Relaxed structures from a DFT study of a neutral Ge atom on Si's site in clean Si(001)-2×1, strained by −1.5% in its plane

They can include metastable forms and reference structures, such as a clean host or a free molecule. Learned potentials proposed many of the starting structures, and made any amorphous part.

A slab (GeH32Si223), relaxed in r2SCAN+rVV10 with the first 64 atoms held:
256
Lattice="15.1441 0 0 0 15.1441 0 0 0 32.5" pbc="T T F"
H 1.122 1.893 6
H 2.664 1.893 6
H 4.908 1.893 6
H 6.45 1.893 6
H 8.694 1.893 6
H 10.236 1.893 6
H 12.48 1.893 6
H 14.022 1.893 6
H 1.122 5.679 6
H 2.664 5.679 6
H 4.908 5.679 6
H 6.45 5.679 6
H 8.694 5.679 6
H 10.236 5.679 6
H 12.48 5.679 6
H 14.022 5.679 6
H 1.122 9.465 6
H 2.664 9.465 6
H 4.908 9.465 6
H 6.45 9.465 6
H 8.694 9.465 6
H 10.236 9.465 6
H 12.48 9.465 6
H 14.022 9.465 6
H 1.122 13.251 6
H 2.664 13.251 6
H 4.908 13.251 6
H 6.45 13.251 6
H 8.694 13.251 6
H 10.236 13.251 6
H 12.48 13.251 6
H 14.022 13.251 6
Si 0 1.893 6.98
Si 3.786 1.893 6.98
Si 7.572 1.893 6.98
Si 11.358 1.893 6.98
Si 0 5.679 6.98
Si 3.786 5.679 6.98
Si 7.572 5.679 6.98
Si 11.358 5.679 6.98
Si 0 9.465 6.98
Si 3.786 9.465 6.98
Si 7.572 9.465 6.98
Si 11.358 9.465 6.98
Si 0 13.251 6.98
Si 3.786 13.251 6.98
Si 7.572 13.251 6.98
Si 11.358 13.251 6.98
Si 0 0 8.354
Si 3.786 0 8.354
Si 7.572 0 8.354
Si 11.358 0 8.354
Si 0 3.786 8.354
Si 3.786 3.786 8.354
Si 7.572 3.786 8.354
Si 11.358 3.786 8.354
Si 0 7.572 8.354
Si 3.786 7.572 8.354
Si 7.572 7.572 8.354
Si 11.358 7.572 8.354
Si 0 11.358 8.354
Si 3.786 11.358 8.354
Si 7.572 11.358 8.354
Si 11.358 11.358 8.354
Si 1.893 -0.001 9.722
Si 5.679 0 9.73
Si 9.465 0 9.722
Si 13.252 -0.001 9.729
Si 1.893 3.786 9.722
Si 5.679 3.786 9.73
Si 9.465 3.786 9.722
Si 13.251 3.786 9.73
Si 1.893 7.572 9.722
Si 5.679 7.572 9.73
Si 9.465 7.572 9.722
Si 13.251 7.572 9.73
Si 1.892 11.359 9.722
Si 5.679 11.358 9.73
Si 9.465 11.358 9.722
Si 13.251 11.359 9.729
Si 1.892 1.892 11.091
Si 5.679 1.893 11.106
Si 9.465 1.893 11.093
Si 13.252 1.892 11.105
Si 1.893 5.679 11.092
Si 5.679 5.679 11.106
Si 9.465 5.679 11.093
Si 13.252 5.679 11.106
Si 1.892 9.466 11.091
Si 5.679 9.465 11.106
Si 9.465 9.465 11.093
Si 13.252 9.466 11.105
Si 1.893 13.251 11.093
Si 5.679 13.251 11.107
Si 9.465 13.251 11.093
Si 13.251 13.251 11.107
Si 0.008 1.892 12.474
Si 3.776 1.891 12.471
Si 7.58 1.893 12.474
Si 11.352 1.891 12.471
Si 0.008 5.679 12.474
Si 3.777 5.679 12.473
Si 7.58 5.679 12.473
Si 11.35 5.679 12.473
Si 0.008 9.465 12.474
Si 3.776 9.468 12.471
Si 7.58 9.465 12.474
Si 11.352 9.468 12.471
Si 0.008 13.251 12.474
Si 3.778 13.251 12.474
Si 7.58 13.251 12.474
Si 11.35 13.251 12.474
Si 0.009 -0.001 13.849
Si 3.769 0 13.848
Si 7.581 0 13.849
Si 11.341 0 13.848
Si 0.018 3.785 13.848
Si 3.774 3.783 13.844
Si 7.59 3.786 13.848
Si 11.352 3.784 13.844
Si 0.009 7.572 13.848
Si 3.765 7.576 13.844
Si 7.581 7.571 13.848
Si 11.344 7.575 13.844
Si 0.018 11.358 13.848
Si 3.777 11.358 13.849
Si 7.59 11.358 13.849
Si 11.349 11.359 13.849
Si 1.888 0 15.25
Si 5.674 0 15.197
Si 9.46 0 15.25
Si 13.246 0 15.196
Si 1.898 3.786 15.249
Si 5.68 3.782 15.19
Si 9.474 3.782 15.244
Si 13.257 3.786 15.196
Si 1.888 7.572 15.249
Si 5.669 7.576 15.19
Si 9.465 7.576 15.244
Si 13.246 7.572 15.196
Si 1.898 11.358 15.25
Si 5.685 11.358 15.197
Si 9.47 11.358 15.25
Si 13.257 11.358 15.196
Si 5.651 5.679 16.541
Si 1.893 1.893 16.635
Si 5.679 1.893 16.561
Si 9.465 1.893 16.636
Si 13.251 1.893 16.56
Si 1.889 5.679 16.635
Si 9.491 5.679 16.616
Si 13.254 5.679 16.56
Si 1.893 9.465 16.635
Si 5.679 9.465 16.562
Si 9.465 9.465 16.636
Si 13.252 9.465 16.56
Si 1.893 13.251 16.635
Si 5.679 13.251 16.561
Si 9.465 13.251 16.635
Si 13.251 13.251 16.561
Si 3.824 1.892 17.973
Si 7.534 1.887 17.973
Si 11.397 1.891 17.972
Si 15.106 1.894 17.972
Si 3.817 5.68 17.972
Ge 7.533 5.68 17.973
Si 11.403 5.679 17.972
Si 15.106 5.679 17.973
Si 3.824 9.465 17.973
Si 7.534 9.473 17.974
Si 11.397 9.465 17.972
Si 15.106 9.466 17.972
Si 3.825 13.252 17.973
Si 7.534 13.251 17.973
Si 11.396 13.251 17.972
Si 15.106 13.251 17.973
Si 3.87 0 19.349
Si 11.442 -0.001 19.348
Si 15.111 0 19.346
Si 3.821 3.786 19.346
Si 11.391 3.785 19.345
Si 15.061 3.786 19.348
Si 3.871 7.572 19.348
Si 11.442 7.573 19.347
Si 15.112 7.573 19.346
Si 3.819 11.359 19.347
Si 7.488 11.362 19.349
Si 11.391 11.358 19.346
Si 15.06 11.358 19.348
Si 7.539 15.141 19.348
Si 7.489 3.759 19.368
Si 7.541 7.6 19.368
Si 1.922 0.001 20.605
Si 9.494 0 20.605
Si 1.865 3.787 20.603
Si 9.441 3.78 20.611
Si 1.923 7.574 20.604
Si 9.5 7.577 20.612
Si 1.864 11.36 20.604
Si 9.437 11.357 20.605
Si 5.71 0 20.835
Si 13.283 0 20.832
Si 5.643 3.781 20.84
Si 13.219 3.785 20.832
Si 5.708 7.577 20.84
Si 13.283 7.572 20.832
Si 5.646 11.359 20.835
Si 13.219 11.357 20.833
Si 1.894 1.895 21.956
Si 9.47 1.889 21.963
Si 1.893 5.68 21.955
Si 9.465 5.678 21.956
Si 1.894 9.467 21.956
Si 9.469 9.468 21.964
Si 1.892 13.252 21.957
Si 9.465 13.251 21.956
Si 13.251 1.892 22.247
Si 5.68 5.679 22.249
Si 13.251 5.679 22.246
Si 13.251 9.465 22.247
Si 5.678 13.251 22.249
Si 13.25 13.251 22.246
Si 5.677 1.89 22.254
Si 5.676 9.469 22.254
Si 3.682 1.778 23.515
Si 11.26 1.778 23.517
Si 0.102 2.004 23.508
Si 7.674 2.005 23.514
Si 0.102 5.564 23.509
Si 7.675 5.567 23.511
Si 3.684 5.791 23.51
Si 11.256 5.791 23.51
Si 3.682 9.355 23.515
Si 11.261 9.354 23.518
Si 0.102 9.576 23.509
Si 7.674 9.58 23.514
Si 0.099 13.137 23.51
Si 7.674 13.139 23.51
Si 3.682 13.364 23.512
Si 11.256 13.364 23.509
Si 8.565 0 24.254
Si 2.793 3.785 24.253
Si 10.37 3.785 24.255
Si 0.99 7.57 24.251
Si 8.563 7.574 24.253
Si 2.791 11.359 24.256
Si 10.368 11.359 24.255
Si 0.989 15.142 24.252
Si 0.58 3.785 25.008
Si 8.157 3.787 25.01
Si 3.201 7.571 25.008
Si 10.775 7.57 25.009
Si 0.578 11.357 25.01
Si 8.155 11.361 25.012
Si 3.199 15.142 25.011
Si 10.776 15.14 25.012

A slab (GeH32Si223), relaxed in r2SCAN+rVV10 with the first 64 atoms held:
256
Lattice="15.1441 0 0 0 15.1441 0 0 0 32.5" pbc="T T F"
H 1.122 1.893 6
H 2.664 1.893 6
H 4.908 1.893 6
H 6.45 1.893 6
H 8.694 1.893 6
H 10.236 1.893 6
H 12.48 1.893 6
H 14.022 1.893 6
H 1.122 5.679 6
H 2.664 5.679 6
H 4.908 5.679 6
H 6.45 5.679 6
H 8.694 5.679 6
H 10.236 5.679 6
H 12.48 5.679 6
H 14.022 5.679 6
H 1.122 9.465 6
H 2.664 9.465 6
H 4.908 9.465 6
H 6.45 9.465 6
H 8.694 9.465 6
H 10.236 9.465 6
H 12.48 9.465 6
H 14.022 9.465 6
H 1.122 13.251 6
H 2.664 13.251 6
H 4.908 13.251 6
H 6.45 13.251 6
H 8.694 13.251 6
H 10.236 13.251 6
H 12.48 13.251 6
H 14.022 13.251 6
Si 0 1.893 6.98
Si 3.786 1.893 6.98
Si 7.572 1.893 6.98
Si 11.358 1.893 6.98
Si 0 5.679 6.98
Si 3.786 5.679 6.98
Si 7.572 5.679 6.98
Si 11.358 5.679 6.98
Si 0 9.465 6.98
Si 3.786 9.465 6.98
Si 7.572 9.465 6.98
Si 11.358 9.465 6.98
Si 0 13.251 6.98
Si 3.786 13.251 6.98
Si 7.572 13.251 6.98
Si 11.358 13.251 6.98
Si 0 0 8.354
Si 3.786 0 8.354
Si 7.572 0 8.354
Si 11.358 0 8.354
Si 0 3.786 8.354
Si 3.786 3.786 8.354
Si 7.572 3.786 8.354
Si 11.358 3.786 8.354
Si 0 7.572 8.354
Si 3.786 7.572 8.354
Si 7.572 7.572 8.354
Si 11.358 7.572 8.354
Si 0 11.358 8.354
Si 3.786 11.358 8.354
Si 7.572 11.358 8.354
Si 11.358 11.358 8.354
Si 1.892 -0.001 9.722
Si 5.679 0 9.73
Si 9.465 0 9.722
Si 13.251 -0.001 9.729
Si 1.893 3.786 9.722
Si 5.679 3.786 9.73
Si 9.465 3.786 9.722
Si 13.251 3.786 9.73
Si 1.893 7.572 9.722
Si 5.679 7.572 9.73
Si 9.465 7.572 9.722
Si 13.251 7.572 9.73
Si 1.893 11.359 9.722
Si 5.679 11.358 9.73
Si 9.465 11.358 9.722
Si 13.252 11.359 9.729
Si 1.892 1.892 11.091
Si 5.679 1.893 11.107
Si 9.465 1.893 11.093
Si 13.252 1.892 11.105
Si 1.893 5.679 11.093
Si 5.679 5.679 11.106
Si 9.465 5.679 11.093
Si 13.252 5.679 11.106
Si 1.892 9.466 11.091
Si 5.679 9.465 11.107
Si 9.465 9.465 11.093
Si 13.252 9.466 11.105
Si 1.893 13.251 11.093
Si 5.679 13.251 11.107
Si 9.465 13.251 11.093
Si 13.251 13.251 11.107
Si 0.008 1.892 12.474
Si 3.776 1.891 12.471
Si 7.58 1.893 12.474
Si 11.352 1.891 12.471
Si 0.008 5.679 12.474
Si 3.778 5.679 12.473
Si 7.58 5.679 12.473
Si 11.351 5.679 12.473
Si 0.008 9.465 12.473
Si 3.776 9.467 12.471
Si 7.58 9.465 12.474
Si 11.352 9.467 12.471
Si 0.008 13.251 12.474
Si 3.778 13.252 12.474
Si 7.58 13.251 12.474
Si 11.35 13.252 12.474
Si 0.018 0 13.848
Si 3.777 0 13.849
Si 7.59 0 13.849
Si 11.349 0 13.849
Si 0.009 3.785 13.848
Si 3.765 3.783 13.844
Si 7.581 3.786 13.848
Si 11.344 3.783 13.844
Si 0.018 7.572 13.848
Si 3.774 7.575 13.844
Si 7.59 7.571 13.848
Si 11.352 7.575 13.844
Si 0.009 11.358 13.849
Si 3.769 11.358 13.848
Si 7.581 11.358 13.849
Si 11.341 11.358 13.848
Si 1.898 0 15.25
Si 5.685 0.001 15.197
Si 9.47 0 15.25
Si 13.257 0 15.196
Si 1.888 3.786 15.249
Si 5.669 3.782 15.19
Si 9.465 3.782 15.244
Si 13.246 3.785 15.196
Si 1.898 7.573 15.249
Si 5.68 7.576 15.19
Si 9.474 7.576 15.244
Si 13.257 7.573 15.196
Si 1.888 11.358 15.25
Si 5.674 11.358 15.197
Si 9.46 11.358 15.25
Si 13.246 11.358 15.196
Si 5.651 5.679 16.541
Si 1.893 1.893 16.635
Si 5.679 1.893 16.562
Si 9.465 1.893 16.636
Si 13.252 1.893 16.56
Si 1.889 5.679 16.634
Si 9.491 5.679 16.616
Si 13.255 5.679 16.559
Si 1.893 9.465 16.635
Si 5.679 9.465 16.561
Si 9.465 9.465 16.636
Si 13.251 9.465 16.56
Si 1.893 13.251 16.635
Si 5.679 13.251 16.561
Si 9.465 13.251 16.635
Si 13.251 13.251 16.561
Si 3.824 1.893 17.973
Si 7.534 1.886 17.974
Si 11.397 1.892 17.972
Si 15.106 1.893 17.972
Si 3.817 5.678 17.972
Ge 7.533 5.679 17.973
Si 11.403 5.678 17.972
Si 15.106 5.68 17.972
Si 3.824 9.466 17.972
Si 7.534 9.471 17.973
Si 11.397 9.466 17.972
Si 15.106 9.465 17.972
Si 3.825 13.251 17.973
Si 7.534 13.252 17.973
Si 11.396 13.25 17.972
Si 15.106 13.252 17.972
Si 3.819 0 19.347
Si 11.391 -0.001 19.346
Si 15.06 0 19.348
Si 3.871 3.786 19.348
Si 11.443 3.785 19.347
Si 15.112 3.787 19.346
Si 3.821 7.573 19.346
Si 11.391 7.572 19.345
Si 15.061 7.573 19.348
Si 3.87 11.358 19.348
Si 7.539 11.361 19.348
Si 11.442 11.358 19.348
Si 15.111 11.359 19.346
Si 7.488 15.141 19.349
Si 7.541 3.759 19.368
Si 7.489 7.599 19.368
Si 1.864 0.001 20.605
Si 1.923 3.787 20.604
Si 9.5 3.779 20.612
Si 1.865 7.573 20.604
Si 9.441 7.575 20.611
Si 1.922 11.36 20.604
Si 9.494 11.356 20.605
Si 9.437 15.142 20.605
Si 5.646 0 20.835
Si 13.219 0 20.833
Si 5.708 3.782 20.84
Si 13.283 3.786 20.832
Si 5.643 7.577 20.84
Si 13.219 7.573 20.832
Si 5.711 11.359 20.834
Si 13.283 11.358 20.832
Si 1.894 1.894 21.956
Si 9.469 1.887 21.963
Si 1.894 5.681 21.956
Si 9.465 5.677 21.957
Si 1.894 9.467 21.956
Si 9.469 9.466 21.962
Si 9.465 13.249 21.956
Si 1.893 13.252 21.956
Si 13.251 1.893 22.247
Si 5.68 5.68 22.249
Si 13.251 5.679 22.246
Si 13.251 9.466 22.248
Si 5.678 13.251 22.249
Si 13.25 13.251 22.246
Si 5.676 1.89 22.254
Si 5.676 9.469 22.253
Si 0.102 1.78 23.51
Si 7.674 1.78 23.512
Si 3.681 2.004 23.514
Si 11.261 2.006 23.517
Si 3.684 5.567 23.511
Si 11.257 5.569 23.51
Si 0.102 5.791 23.509
Si 7.674 5.792 23.513
Si 0.102 9.352 23.509
Si 7.675 9.354 23.512
Si 3.682 9.581 23.514
Si 11.259 9.582 23.517
Si 3.683 13.138 23.513
Si 11.255 13.14 23.51
Si 0.1 13.363 23.509
Si 7.674 13.364 23.512
Si 2.791 -0.001 24.255
Si 10.367 0.002 24.254
Si 0.99 3.785 24.253
Si 8.564 3.786 24.253
Si 2.795 7.572 24.254
Si 10.368 7.576 24.254
Si 0.99 11.358 24.253
Si 8.564 11.36 24.255
Si 0.579 -0.001 25.008
Si 8.154 0 25.012
Si 3.201 3.787 25.01
Si 10.776 3.79 25.009
Si 0.583 7.571 25.007
Si 8.155 7.574 25.01
Si 3.2 11.36 25.013
Si 10.776 11.363 25.013

A slab (GeH32Si223), relaxed in r2SCAN+rVV10 with the first 64 atoms held:
256
Lattice="15.1441 0 0 0 15.1441 0 0 0 32.5" pbc="T T F"
H 1.122 1.893 6
H 2.664 1.893 6
H 4.908 1.893 6
H 6.45 1.893 6
H 8.694 1.893 6
H 10.236 1.893 6
H 12.48 1.893 6
H 14.022 1.893 6
H 1.122 5.679 6
H 2.664 5.679 6
H 4.908 5.679 6
H 6.45 5.679 6
H 8.694 5.679 6
H 10.236 5.679 6
H 12.48 5.679 6
H 14.022 5.679 6
H 1.122 9.465 6
H 2.664 9.465 6
H 4.908 9.465 6
H 6.45 9.465 6
H 8.694 9.465 6
H 10.236 9.465 6
H 12.48 9.465 6
H 14.022 9.465 6
H 1.122 13.251 6
H 2.664 13.251 6
H 4.908 13.251 6
H 6.45 13.251 6
H 8.694 13.251 6
H 10.236 13.251 6
H 12.48 13.251 6
H 14.022 13.251 6
Si 0 1.893 6.98
Si 3.786 1.893 6.98
Si 7.572 1.893 6.98
Si 11.358 1.893 6.98
Si 0 5.679 6.98
Si 3.786 5.679 6.98
Si 7.572 5.679 6.98
Si 11.358 5.679 6.98
Si 0 9.465 6.98
Si 3.786 9.465 6.98
Si 7.572 9.465 6.98
Si 11.358 9.465 6.98
Si 0 13.251 6.98
Si 3.786 13.251 6.98
Si 7.572 13.251 6.98
Si 11.358 13.251 6.98
Si 0 0 8.354
Si 3.786 0 8.354
Si 7.572 0 8.354
Si 11.358 0 8.354
Si 0 3.786 8.354
Si 3.786 3.786 8.354
Si 7.572 3.786 8.354
Si 11.358 3.786 8.354
Si 0 7.572 8.354
Si 3.786 7.572 8.354
Si 7.572 7.572 8.354
Si 11.358 7.572 8.354
Si 0 11.358 8.354
Si 3.786 11.358 8.354
Si 7.572 11.358 8.354
Si 11.358 11.358 8.354
Si 1.893 0 9.723
Si 5.679 0 9.73
Si 9.466 0 9.723
Si 13.251 0 9.73
Si 1.893 3.786 9.723
Si 5.677 3.783 9.728
Si 9.466 3.783 9.721
Si 13.251 3.786 9.73
Si 1.893 7.572 9.723
Si 5.68 7.572 9.73
Si 9.465 7.572 9.723
Si 13.251 7.572 9.73
Si 1.893 11.358 9.723
Si 5.677 11.361 9.728
Si 9.466 11.361 9.721
Si 13.251 11.358 9.73
Si 1.893 1.893 11.093
Si 5.679 1.892 11.107
Si 9.465 1.892 11.094
Si 13.251 1.893 11.107
Si 1.893 5.679 11.094
Si 5.676 5.675 11.103
Si 9.469 5.675 11.089
Si 13.251 5.679 11.108
Si 1.893 9.465 11.094
Si 5.676 9.469 11.103
Si 9.469 9.469 11.089
Si 13.251 9.465 11.108
Si 1.893 13.251 11.093
Si 5.679 13.252 11.108
Si 9.465 13.252 11.094
Si 13.251 13.251 11.107
Si 0.008 1.893 12.475
Si 3.778 1.893 12.475
Si 7.58 1.889 12.475
Si 11.35 1.893 12.475
Si 0.008 5.679 12.475
Si 3.778 5.679 12.476
Si 7.58 5.653 12.457
Si 11.35 5.679 12.476
Si 0.008 9.465 12.475
Si 3.778 9.466 12.476
Si 7.58 9.491 12.457
Si 11.35 9.466 12.476
Si 0.008 13.251 12.475
Si 3.778 13.252 12.475
Si 7.58 13.255 12.475
Si 11.35 13.251 12.475
Si 0.009 0 13.85
Si 3.768 0 13.849
Si 11.341 0 13.849
Si 0.018 3.786 13.849
Si 3.777 3.786 13.85
Si 7.59 3.779 13.849
Si 11.35 3.786 13.85
Si 3.762 7.572 13.85
Si 0.018 11.358 13.849
Si 3.777 11.359 13.85
Si 7.59 11.364 13.849
Si 11.35 11.359 13.85
Si 7.581 0 13.851
Si 0.009 7.572 13.85
Ge 7.581 7.572 13.852
Si 11.347 7.572 13.851
Si 5.673 0 15.198
Si 13.246 0 15.198
Si 5.684 3.786 15.197
Si 13.257 3.786 15.198
Si 5.646 7.572 15.218
Si 13.25 7.572 15.199
Si 5.684 11.358 15.197
Si 13.257 11.358 15.198
Si 1.888 0 15.251
Si 9.461 0 15.251
Si 1.898 3.786 15.251
Si 9.471 3.786 15.25
Si 1.885 7.572 15.252
Si 9.488 7.572 15.272
Si 1.898 11.358 15.251
Si 9.471 11.358 15.25
Si 1.893 1.893 16.636
Si 5.679 1.893 16.562
Si 9.466 1.893 16.636
Si 13.251 1.893 16.562
Si 1.893 5.679 16.637
Si 5.674 5.675 16.568
Si 9.47 5.675 16.643
Si 13.252 5.678 16.562
Si 1.893 9.466 16.637
Si 5.674 9.469 16.568
Si 9.47 9.469 16.643
Si 13.252 9.466 16.563
Si 1.893 13.251 16.636
Si 5.679 13.251 16.562
Si 9.465 13.251 16.636
Si 13.251 13.251 16.562
Si 3.824 1.892 17.974
Si 7.534 1.894 17.973
Si 11.397 1.892 17.974
Si 15.106 1.894 17.974
Si 3.821 5.676 17.979
Si 7.534 5.679 17.974
Si 11.4 5.676 17.979
Si 15.106 5.679 17.974
Si 3.821 9.468 17.979
Si 7.534 9.465 17.974
Si 11.4 9.467 17.979
Si 15.106 9.467 17.975
Si 3.824 13.251 17.974
Si 7.534 13.251 17.973
Si 11.397 13.251 17.974
Si 15.106 13.251 17.974
Si 3.87 0 19.349
Si 7.539 0 19.347
Si 11.442 -0.001 19.349
Si 15.111 0 19.348
Si 7.489 3.786 19.349
Si 15.06 3.786 19.35
Si 3.869 7.572 19.35
Si 7.539 7.572 19.348
Si 11.443 7.572 19.35
Si 15.111 7.573 19.348
Si 7.488 11.358 19.348
Si 15.06 11.359 19.35
Si 3.817 3.784 19.351
Si 11.394 3.783 19.351
Si 3.817 11.361 19.351
Si 11.394 11.36 19.351
Si 1.922 0.001 20.606
Si 9.494 -0.001 20.605
Si 1.863 3.786 20.608
Si 9.436 3.784 20.606
Si 1.921 7.573 20.606
Si 9.494 7.57 20.605
Si 1.862 11.361 20.608
Si 9.436 11.357 20.605
Si 5.711 0 20.834
Si 13.284 0 20.834
Si 5.648 3.786 20.834
Si 13.221 3.784 20.837
Si 5.711 7.572 20.834
Si 13.284 7.572 20.835
Si 5.647 11.358 20.834
Si 13.221 11.359 20.837
Si 1.893 1.894 21.959
Si 9.465 1.891 21.957
Si 1.892 5.68 21.958
Si 9.466 5.677 21.957
Si 1.892 9.467 21.957
Si 9.465 9.464 21.956
Si 9.465 13.25 21.957
Si 1.892 13.254 21.96
Si 5.68 1.893 22.248
Si 5.679 5.679 22.248
Si 13.252 5.679 22.249
Si 5.679 9.465 22.248
Si 13.252 9.465 22.249
Si 5.679 13.252 22.248
Si 13.252 1.892 22.25
Si 13.252 13.252 22.251
Si 3.685 1.781 23.512
Si 11.256 1.782 23.511
Si 0.103 2.003 23.514
Si 7.674 2.006 23.512
Si 0.102 5.564 23.513
Si 7.675 5.566 23.511
Si 3.684 5.792 23.511
Si 11.257 5.794 23.512
Si 3.684 9.353 23.511
Si 11.256 9.354 23.511
Si 0.102 9.576 23.512
Si 7.674 9.578 23.511
Si 0.101 13.138 23.516
Si 7.674 13.139 23.511
Si 3.685 13.365 23.512
Si 11.256 13.366 23.512
Si 8.563 0 24.253
Si 2.795 3.786 24.253
Si 10.369 3.788 24.254
Si 0.991 7.57 24.254
Si 8.563 7.572 24.253
Si 2.796 11.359 24.254
Si 10.366 11.36 24.252
Si 0.993 15.142 24.256
Si 3.206 0.001 25.011
Si 10.775 0.002 25.009
Si 0.583 3.784 25.011
Si 8.156 3.787 25.01
Si 3.204 7.572 25.009
Si 10.775 7.574 25.009
Si 0.584 11.356 25.011
Si 8.154 11.359 25.009
